Relaxed structures: Fd-3m PrPt2(100) on Fm-3m TiN(100)

4 cells of PrPt2(100) on 13 of TiN(100), with [01-1] along [015]; the film is strained by −1.8% and −1.8% in the plane and +2.4% along its normal. The learned potential PET-MAD placed the film on the substrate, for up to three pairs of terminations. DFT then relaxed up to 6 Å on each side of the interface, with the rest of the substrate held and the rest of the film rigid, and the same atoms of each slab alone.

The strained slab of Fd-3m PrPt2(100) alone (24 Pr and 48 Pt atoms), relaxed in r2SCAN+rVV10:
72
Lattice="-8.9787 -5.9858 0 5.9858 -8.9787 0 0 0 25.6" pbc="T T F"
Pr 0.918 -1.627 6.755
Pr 2.931 -9.685 8.126
Pr -1.245 -12.668 8.179
Pr -3.848 -7.932 8.531
Pr -0.619 -5.547 8.583
Pt -6.922 -6.741 9.032
Pt -0.349 -2.345 9.008
Pt -3.945 -11.351 9.112
Pt -1.601 -9.836 9.119
Pt 0.509 -8.352 9.107
Pt 2.856 -6.828 9.133
Pt -4.751 -5.13 9.133
Pt -2.753 -3.553 9.123
Pr 2.348 -3.808 9.833
Pr 5.407 -8.319 10.067
Pr 0.868 -11.211 10.416
Pt 0.885 -6.308 10.998
Pt -2.114 -11.653 11.095
Pt -3.657 -9.427 11.06
Pt 2.343 -8.595 11.135
Pt -5.142 -7.205 11.068
Pt -6.639 -4.921 11.097
Pt -0.622 -4.098 11.122
Pt -2.078 -1.797 11.069
Pr -0.849 -8.657 11.801
Pr -3.428 -4.831 11.819
Pr 3.875 -6.018 12.011
Pr 0.906 -1.56 12.028
Pt -5.495 -9.038 13.033
Pt 1.284 -4.522 13.019
Pt -2.494 -13.505 13.062
Pt -0.245 -12.007 13.102
Pt 2.013 -10.519 13.103
Pt 4.241 -8.996 13.069
Pt -3.282 -7.538 13.11
Pt -0.951 -5.99 13.116
Pr -2.863 -10.507 14.024
Pr 1.627 -7.514 14.024
Pr -5.856 -6.018 14.024
Pr -1.366 -3.025 14.024
Pt 0.135 -10.144 15.011
Pt -1.369 -7.893 14.999
Pt 4.625 -7.151 15.011
Pt -2.858 -5.655 15.011
Pt 3.121 -4.9 14.999
Pt -4.362 -3.404 14.999
Pt 1.632 -2.662 15.011
Pt 0.128 -0.411 14.999
Pr -1.373 -12.754 16.138
Pr 3.116 -9.762 16.138
Pr -4.366 -8.265 16.138
Pr 0.123 -5.272 16.138
Pt -3.995 -11.261 16.946
Pt -1.73 -9.752 16.948
Pt 0.494 -8.268 16.946
Pt -6.988 -6.772 16.946
Pt 2.759 -6.759 16.948
Pt -4.723 -5.263 16.948
Pt -2.499 -3.779 16.946
Pt -0.234 -2.27 16.948
Pr 0.867 -11.255 18.601
Pr 5.356 -8.262 18.601
Pr -2.126 -6.765 18.601
Pr 2.363 -3.772 18.601
Pt -2.097 -11.659 18.846
Pt -3.642 -9.344 18.84
Pt 2.392 -8.666 18.846
Pt -5.09 -7.17 18.846
Pt 0.847 -6.351 18.84
Pt -6.635 -4.855 18.84
Pt -0.601 -4.177 18.846
Pt -2.146 -1.862 18.84
